Relaxed surfaces of Mg2Ir5AlB2 (P4/mbm)

Miller indices refer to the conventional cell with roughly a = 9.5 Å, c = 2.9 Å. A slab's termination, or an adsorbate's site, needn't be the most stable one. Unless it was free, the lattice is the bulk crystal's, which may come from another functional.

A (210) slab (4 Al, 8 B, 20 Ir and 8 Mg atoms), relaxed in r2SCAN with the first 19 atoms held:
40
Lattice="2.9195 0 0 0 20.9904 0 0 0 21.9608" pbc="T T F"
Mg 0 9.138 9.736
Ir 1.46 2.099 9.861
Ir 1.46 6.598 9.859
Al 0 12.594 9.861
Ir 1.46 18.591 9.864
Mg 0 16.051 9.986
Mg 0 4.323 10.603
B 0 1.571 11.446
B 0 6.811 11.432
Ir 1.46 11.096 11.358
Ir 1.46 14.091 11.36
Ir 1.46 20.988 11.659
Ir 1.46 8.396 11.96
Al 0 18.891 11.96
Ir 1.46 16.795 12.261
B 0 9.981 12.489
B 0 15.222 12.474
Ir 1.46 2.701 12.561
Ir 1.46 5.697 12.563
Ir 1.46 1.404 7.355
Ir 1.46 19.73 7.353
B 0 2.821 7.506
B 0 9.931 7.496
Ir 1.46 8.443 7.596
B 0 15.32 7.648
Al 0 6.298 7.66
Ir 1.46 16.824 7.749
Ir 1.46 4.21 8.082
B 0 18.504 8.133
Ir 1.46 11.23 8.186
Ir 1.46 14.03 8.268
Mg 0 20.869 9.3
Mg 0 12.496 13.301
Mg 0 0.607 13.902
Al 0 4.193 13.881
Ir 1.46 10.133 14.023
Ir 1.46 14.742 14.037
Ir 1.46 19.283 13.969
Mg 0 7.717 14.134
Mg 0 17.053 14.6

A (210) slab (4 Al, 8 B, 20 Ir and 8 Mg atoms), relaxed in r2SCAN with the first 24 atoms held:
40
Lattice="2.9195 0 0 0 20.9904 0 0 0 21.9608" pbc="T T F"
Ir 1.46 1.404 6.105
Ir 1.46 19.73 6.103
B 0 9.931 6.246
B 0 2.821 6.256
Ir 1.46 8.443 6.346
Al 0 6.298 6.41
B 0 15.32 6.398
Ir 1.46 16.824 6.499
Ir 1.46 4.21 6.832
Ir 1.46 11.23 6.936
B 0 18.504 6.883
Ir 1.46 14.03 7.018
Mg 0 20.869 8.05
Mg 0 9.138 8.486
Ir 1.46 2.099 8.611
Ir 1.46 6.598 8.609
Al 0 12.594 8.611
Ir 1.46 18.591 8.614
Mg 0 16.051 8.736
Mg 0 4.323 9.353
Ir 1.46 11.096 10.108
Ir 1.46 14.091 10.11
B 0 1.571 10.196
B 0 6.811 10.182
Ir 1.46 20.988 10.378
Ir 1.46 8.402 10.67
Al 0 18.882 10.739
Ir 1.46 16.777 10.886
B 0 10.009 11.281
B 0 15.189 11.338
Ir 1.46 2.616 11.408
Ir 1.46 5.742 11.399
Mg 0 12.513 12.037
Al 0 4.181 12.636
Mg 0 0.589 12.67
Ir 1.46 19.293 12.721
Ir 1.46 10.123 12.786
Ir 1.46 14.765 12.809
Mg 0 7.723 12.874
Mg 0 17.064 13.28

A (210) slab (4 Al, 8 B, 20 Ir and 8 Mg atoms), relaxed in r2SCAN with the first 21 atoms held:
40
Lattice="2.9195 0 0 0 20.9904 0 0 0 21.9608" pbc="T T F"
Mg 0 17.053 6.111
Mg 0 7.717 6.577
Ir 1.46 10.133 6.688
Ir 1.46 14.742 6.674
Ir 1.46 19.283 6.742
Mg 0 0.607 6.809
Al 0 4.193 6.83
Mg 0 12.496 7.41
Ir 1.46 5.697 8.148
Ir 1.46 2.701 8.15
B 0 9.981 8.222
B 0 15.222 8.237
Ir 1.46 16.795 8.45
Ir 1.46 8.396 8.75
Al 0 18.891 8.75
Ir 1.46 20.988 9.051
B 0 1.571 9.264
B 0 6.811 9.279
Ir 1.46 11.096 9.353
Ir 1.46 14.091 9.351
Mg 0 4.323 10.108
Mg 0 16.097 10.693
Ir 1.46 2.079 10.796
Al 0 12.567 10.848
Ir 1.46 18.542 10.814
Ir 1.46 6.59 10.856
Mg 0 9.24 10.879
Mg 0 20.843 11.391
Ir 1.46 14.014 12.426
Ir 1.46 11.237 12.547
Ir 1.46 4.189 12.609
B 0 18.485 12.556
Ir 1.46 16.808 12.949
Al 0 6.279 13.033
Ir 1.46 8.436 13.032
B 0 15.307 13.032
B 0 2.799 13.176
B 0 9.911 13.179
Ir 1.46 1.384 13.312
Ir 1.46 19.708 13.328

A (210) slab with CO added as an adsorbate (8 Al, 16 B, 1 C, 40 Ir, 16 Mg and 1 O atoms), relaxed in r2SCAN with the first 48 atoms held:
82
Lattice="5.8389 0 0 0 20.9904 0 0 0 21.9608" pbc="T T F"
Ir 1.46 1.404 6.105
Ir 4.379 1.404 6.105
Ir 1.46 19.73 6.103
Ir 4.379 19.73 6.103
B 0 9.931 6.246
B 2.919 9.931 6.246
B 0 2.821 6.256
B 2.919 2.821 6.256
Ir 1.46 8.443 6.346
Ir 4.379 8.443 6.346
Al 0 6.298 6.41
Al 2.919 6.298 6.41
B 0 15.32 6.398
B 2.919 15.32 6.398
Ir 1.46 16.824 6.499
Ir 4.379 16.824 6.499
Ir 1.46 4.21 6.832
Ir 4.379 4.21 6.832
Ir 1.46 11.23 6.936
Ir 4.379 11.23 6.936
B 0 18.504 6.883
B 2.919 18.504 6.883
Ir 1.46 14.03 7.018
Ir 4.379 14.03 7.018
Mg 0 20.869 8.05
Mg 2.919 20.869 8.05
Mg 0 9.138 8.486
Mg 2.919 9.138 8.486
Ir 1.46 2.099 8.611
Ir 4.379 2.099 8.611
Ir 1.46 6.598 8.609
Ir 4.379 6.598 8.609
Al 0 12.594 8.611
Al 2.919 12.594 8.611
Ir 1.46 18.591 8.614
Ir 4.379 18.591 8.614
Mg 0 16.051 8.736
Mg 2.919 16.051 8.736
Mg 0 4.323 9.353
Mg 2.919 4.323 9.353
Ir 1.46 11.096 10.108
Ir 4.379 11.096 10.108
Ir 1.46 14.091 10.11
Ir 4.379 14.091 10.11
B 0 1.571 10.196
B 2.919 1.571 10.196
B 0 6.811 10.182
B 2.919 6.811 10.182
Ir 1.46 20.987 10.381
Ir 4.379 20.985 10.383
Ir 1.46 8.4 10.666
Ir 4.379 8.4 10.667
Al 0.01 18.878 10.728
Al 2.909 18.878 10.728
Ir 1.46 16.753 10.896
Ir 4.379 16.787 10.884
B 0.001 10.01 11.28
B 2.919 10.01 11.28
B 2.94 15.193 11.306
B 5.819 15.193 11.306
Ir 1.46 2.612 11.412
Ir 4.379 2.614 11.412
Ir 1.46 5.741 11.4
Ir 4.379 5.74 11.399
Mg 0.009 12.527 12.03
Mg 2.911 12.527 12.03
Al 0.001 4.178 12.637
Al 2.919 4.178 12.637
Mg 2.922 0.592 12.676
Mg 5.836 0.592 12.676
Ir 1.46 19.305 12.721
Ir 4.379 19.276 12.707
Ir 1.46 10.103 12.788
Ir 4.379 10.125 12.783
Ir 4.379 14.79 12.805
Mg 0 7.715 12.87
Mg 2.92 7.715 12.87
Ir 1.459 14.74 12.891
Mg 0.004 17.066 13.263
Mg 2.915 17.065 13.263
C 1.456 14.258 14.684
O 1.453 13.977 15.805

A (210) slab with CO added as an adsorbate (8 Al, 16 B, 1 C, 40 Ir, 16 Mg and 1 O atoms), relaxed in r2SCAN with the first 48 atoms held:
82
Lattice="5.8389 0 0 0 20.9904 0 0 0 21.9608" pbc="T T F"
Ir 1.46 1.404 6.105
Ir 4.379 1.404 6.105
Ir 1.46 19.73 6.103
Ir 4.379 19.73 6.103
B 0 9.931 6.246
B 2.919 9.931 6.246
B 0 2.821 6.256
B 2.919 2.821 6.256
Ir 1.46 8.443 6.346
Ir 4.379 8.443 6.346
Al 0 6.298 6.41
Al 2.919 6.298 6.41
B 0 15.32 6.398
B 2.919 15.32 6.398
Ir 1.46 16.824 6.499
Ir 4.379 16.824 6.499
Ir 1.46 4.21 6.832
Ir 4.379 4.21 6.832
Ir 1.46 11.23 6.936
Ir 4.379 11.23 6.936
B 0 18.504 6.883
B 2.919 18.504 6.883
Ir 1.46 14.03 7.018
Ir 4.379 14.03 7.018
Mg 0 20.869 8.05
Mg 2.919 20.869 8.05
Mg 0 9.138 8.486
Mg 2.919 9.138 8.486
Ir 1.46 2.099 8.611
Ir 4.379 2.099 8.611
Ir 1.46 6.598 8.609
Ir 4.379 6.598 8.609
Al 0 12.594 8.611
Al 2.919 12.594 8.611
Ir 1.46 18.591 8.614
Ir 4.379 18.591 8.614
Mg 0 16.051 8.736
Mg 2.919 16.051 8.736
Mg 0 4.323 9.353
Mg 2.919 4.323 9.353
Ir 1.46 11.096 10.108
Ir 4.379 11.096 10.108
Ir 1.46 14.091 10.11
Ir 4.379 14.091 10.11
B 0 1.571 10.196
B 2.919 1.571 10.196
B 0 6.811 10.182
B 2.919 6.811 10.182
Ir 1.458 20.981 10.391
Ir 4.381 20.981 10.391
Al 2.919 18.858 10.641
Ir 1.459 8.401 10.674
Ir 4.379 8.401 10.674
Al 0 18.882 10.768
Ir 1.463 16.779 10.921
Ir 4.376 16.779 10.921
B 0 10.012 11.279
B 2.919 10.015 11.278
B 0 15.18 11.321
Ir 1.457 2.617 11.409
Ir 4.382 2.617 11.409
Ir 1.459 5.743 11.403
Ir 4.38 5.743 11.403
B 2.919 15.175 11.353
Mg 0 12.502 12.027
Mg 2.919 12.517 12.032
Mg 0 0.591 12.623
Al 0 4.181 12.64
Al 2.919 4.18 12.636
Mg 2.919 0.657 12.698
Ir 1.461 10.122 12.784
Ir 4.378 10.122 12.784
Ir 1.439 14.745 12.813
Ir 4.4 14.745 12.813
Ir 1.549 19.29 12.815
Ir 4.29 19.29 12.815
Mg 0 7.721 12.878
Mg 2.919 7.717 12.876
Mg 0 17.03 13.265
Mg 2.919 16.975 13.377
C 0 19.462 14.143
O 0 19.622 15.326

A (210) slab (8 Al, 16 B, 40 Ir and 16 Mg atoms), relaxed in r2SCAN with the first 48 atoms held:
80
Lattice="5.8389 0 0 0 20.9904 0 0 0 21.9608" pbc="T T F"
Ir 1.46 1.404 6.105
Ir 4.379 1.404 6.105
Ir 1.46 19.73 6.103
Ir 4.379 19.73 6.103
B 0 9.931 6.246
B 2.919 9.931 6.246
B 0 2.821 6.256
B 2.919 2.821 6.256
Ir 1.46 8.443 6.346
Ir 4.379 8.443 6.346
Al 0 6.298 6.41
Al 2.919 6.298 6.41
B 0 15.32 6.398
B 2.919 15.32 6.398
Ir 1.46 16.824 6.499
Ir 4.379 16.824 6.499
Ir 1.46 4.21 6.832
Ir 4.379 4.21 6.832
Ir 1.46 11.23 6.936
Ir 4.379 11.23 6.936
B 0 18.504 6.883
B 2.919 18.504 6.883
Ir 1.46 14.03 7.018
Ir 4.379 14.03 7.018
Mg 0 20.869 8.05
Mg 2.919 20.869 8.05
Mg 0 9.138 8.486
Mg 2.919 9.138 8.486
Ir 1.46 2.099 8.611
Ir 4.379 2.099 8.611
Ir 1.46 6.598 8.609
Ir 4.379 6.598 8.609
Al 0 12.594 8.611
Al 2.919 12.594 8.611
Ir 1.46 18.591 8.614
Ir 4.379 18.591 8.614
Mg 0 16.051 8.736
Mg 2.919 16.051 8.736
Mg 0 4.323 9.353
Mg 2.919 4.323 9.353
Ir 1.46 11.096 10.108
Ir 4.379 11.096 10.108
Ir 1.46 14.091 10.11
Ir 4.379 14.091 10.11
B 0 1.571 10.196
B 2.919 1.571 10.196
B 0 6.811 10.182
B 2.919 6.811 10.182
Ir 1.46 20.985 10.383
Ir 4.379 20.985 10.383
Ir 1.46 8.402 10.674
Ir 4.379 8.402 10.674
Al 0 18.873 10.728
Al 2.919 18.873 10.727
Ir 1.46 16.772 10.896
Ir 4.379 16.772 10.896
B 0 10.014 11.279
B 2.919 10.014 11.279
B 0 15.18 11.336
B 2.919 15.18 11.336
Ir 1.46 2.612 11.412
Ir 4.379 2.612 11.412
Ir 1.46 5.745 11.403
Ir 4.379 5.744 11.403
Mg 0 12.516 12.031
Mg 2.919 12.516 12.031
Al 0 4.179 12.636
Al 2.919 4.179 12.636
Mg 0 0.593 12.677
Mg 2.919 0.594 12.677
Ir 1.46 19.291 12.715
Ir 4.378 19.292 12.715
Ir 1.46 10.125 12.784
Ir 4.379 10.125 12.784
Ir 1.46 14.764 12.812
Ir 4.379 14.764 12.812
Mg 0 7.721 12.875
Mg 2.919 7.721 12.875
Mg 0 17.063 13.282
Mg 2.919 17.062 13.282
